Relaxed point defects in BeSiAsP (Cc)

Each is one defect in a periodic cell, named by the atoms that it adds and removes. Nearby atoms may have rearranged, and its site needn't be the most stable one. Unless it was free, the lattice is the bulk crystal's, which may come from another functional.

Be in place of one Si atom (As12Be13P12Si11, charge -2), relaxed in r2SCAN:
48
Lattice="-3.6731 -7.39 5.207 3.6731 -7.39 -5.207 7.4117 -3.695 5.2038" pbc="T T T"
As 3.66 -8.245 -3.906
Be 1.836 -8.338 -2.557
Si 5.619 -8.262 -2.607
Be 1.959 -4.556 -2.601
As 1.845 -6.44 -1.376
As 5.545 -10.219 -1.302
P 1.939 -10.114 -1.307
Be 0.015 -13.75 0.027
Si 0.115 -10.252 0.045
Be 3.695 -10.096 -0.002
Si 7.488 -10.144 0.042
Si 3.737 -6.524 -0.041
Be 0.057 -6.43 -0.024
Si 0.165 -2.793 -0.029
P 0.055 -12.046 1.343
P 7.508 -12.044 1.291
As 3.698 -11.945 1.308
P 3.816 -8.353 1.303
As -0.011 -8.258 1.303
P 0.125 -4.66 1.275
As 3.695 -4.566 1.284
As 7.47 -8.251 1.371
Be 5.552 -15.76 2.621
Be 1.822 -12.079 2.581
Si 5.669 -11.969 2.604
Be -1.832 -8.406 2.641
Be 5.588 -8.375 2.578
Si 1.957 -8.277 2.587
Be 1.862 -4.674 2.601
Si -1.712 -4.562 2.593
Si 5.648 -4.57 2.6
P 5.658 -17.509 3.912
As 5.562 -13.911 3.922
P 1.958 -13.815 3.908
P -1.724 -10.173 3.855
As 1.852 -10.22 3.904
P 5.674 -10.12 3.904
As -1.831 -6.518 3.893
As 5.576 -6.522 3.903
P 1.97 -6.427 3.899
Be 3.696 -13.847 5.236
Si 3.819 -10.214 5.202
Be -0.027 -10.089 5.188
Si 0.122 -6.505 5.209
Be 3.732 -6.402 5.204
P 3.828 -12.058 6.506
P 0.134 -8.353 6.509
As 3.721 -8.257 6.508

Be in place of one Si atom (As12Be13P12Si11), relaxed in r2SCAN:
48
Lattice="-3.6731 -7.39 5.207 3.6731 -7.39 -5.207 7.4117 -3.695 5.2038" pbc="T T T"
As 3.678 -8.234 -3.891
Be 1.97 -4.541 -2.681
Be 1.85 -8.336 -2.602
Si 5.642 -8.263 -2.612
As 5.551 -10.216 -1.299
P 1.968 -10.104 -1.291
As 1.836 -6.442 -1.312
Be 0.023 -13.764 0.01
Si 0.126 -10.255 0.016
Si 7.496 -10.155 0.02
Be 3.715 -10.098 -0.006
Si 3.769 -6.506 -0.018
Be 0.038 -6.411 -0.016
Si 0.157 -2.808 -0.013
P 7.524 -12.04 1.311
As 3.704 -11.948 1.321
P 3.831 -8.364 1.314
As 0.013 -8.282 1.322
P 0.135 -4.666 1.312
As 3.706 -4.561 1.329
P 0.087 -12.043 1.362
As 7.476 -8.279 1.402
Be 5.568 -15.772 2.619
Be 1.847 -12.079 2.579
Si 5.673 -11.973 2.602
Be -1.813 -8.431 2.614
Be 5.59 -8.365 2.575
Si 1.981 -8.284 2.6
Be 1.871 -4.684 2.614
Si -1.713 -4.569 2.594
Si 5.668 -4.579 2.612
P 5.679 -17.509 3.927
As 5.563 -13.921 3.937
P 1.982 -13.819 3.928
P -1.691 -10.205 3.917
As 1.865 -10.236 3.927
P 5.686 -10.126 3.92
As -1.823 -6.53 3.918
As 5.58 -6.528 3.929
P 1.99 -6.433 3.918
Be 3.71 -13.844 5.224
Si 3.832 -10.217 5.209
Be 0.01 -10.103 5.207
Si 0.138 -6.514 5.212
Be 3.742 -6.41 5.206
P 3.854 -12.075 6.533
P 0.16 -8.356 6.525
As 3.726 -8.257 6.527

Be in place of one Si atom (As12Be13P12Si11, charge -1, atomic moments summing to 0.6 μB), relaxed in r2SCAN:
48
Lattice="-3.6731 -7.39 5.207 3.6731 -7.39 -5.207 7.4117 -3.695 5.2038" pbc="T T T"
As 3.664 -8.239 -3.903
Be 1.954 -4.546 -2.654
Be 1.838 -8.332 -2.587
Si 5.627 -8.258 -2.616
As 5.54 -10.213 -1.311
P 1.95 -10.104 -1.304
As 1.832 -6.436 -1.34
Be 0.01 -13.758 0.013
Si 0.114 -10.254 0.023
Si 7.481 -10.15 0.025
Be 3.701 -10.099 -0.009
Si 3.749 -6.509 -0.025
Be 0.035 -6.413 -0.021
Si 0.151 -2.796 -0.03
P 0.064 -12.045 1.345
P 7.511 -12.039 1.297
As 3.692 -11.944 1.314
P 3.818 -8.359 1.302
As -0.004 -8.27 1.304
P 0.121 -4.653 1.29
As 3.693 -4.556 1.307
As 7.465 -8.264 1.378
Be 5.556 -15.763 2.618
Be 1.824 -12.078 2.577
Si 5.663 -11.966 2.597
Be -1.827 -8.418 2.62
Be 5.583 -8.369 2.571
Si 1.964 -8.276 2.587
Be 1.857 -4.679 2.605
Si -1.72 -4.565 2.593
Si 5.654 -4.573 2.602
P 5.658 -17.508 3.915
As 5.556 -13.911 3.922
P 1.961 -13.816 3.914
P -1.71 -10.189 3.885
As 1.855 -10.224 3.907
P 5.669 -10.12 3.908
As -1.834 -6.527 3.904
As 5.568 -6.524 3.909
P 1.972 -6.43 3.905
Be 3.697 -13.843 5.224
Si 3.817 -10.211 5.205
Be -0.009 -10.092 5.194
Si 0.123 -6.505 5.209
Be 3.728 -6.403 5.201
P 3.836 -12.066 6.514
P 0.145 -8.351 6.513
As 3.719 -8.252 6.515
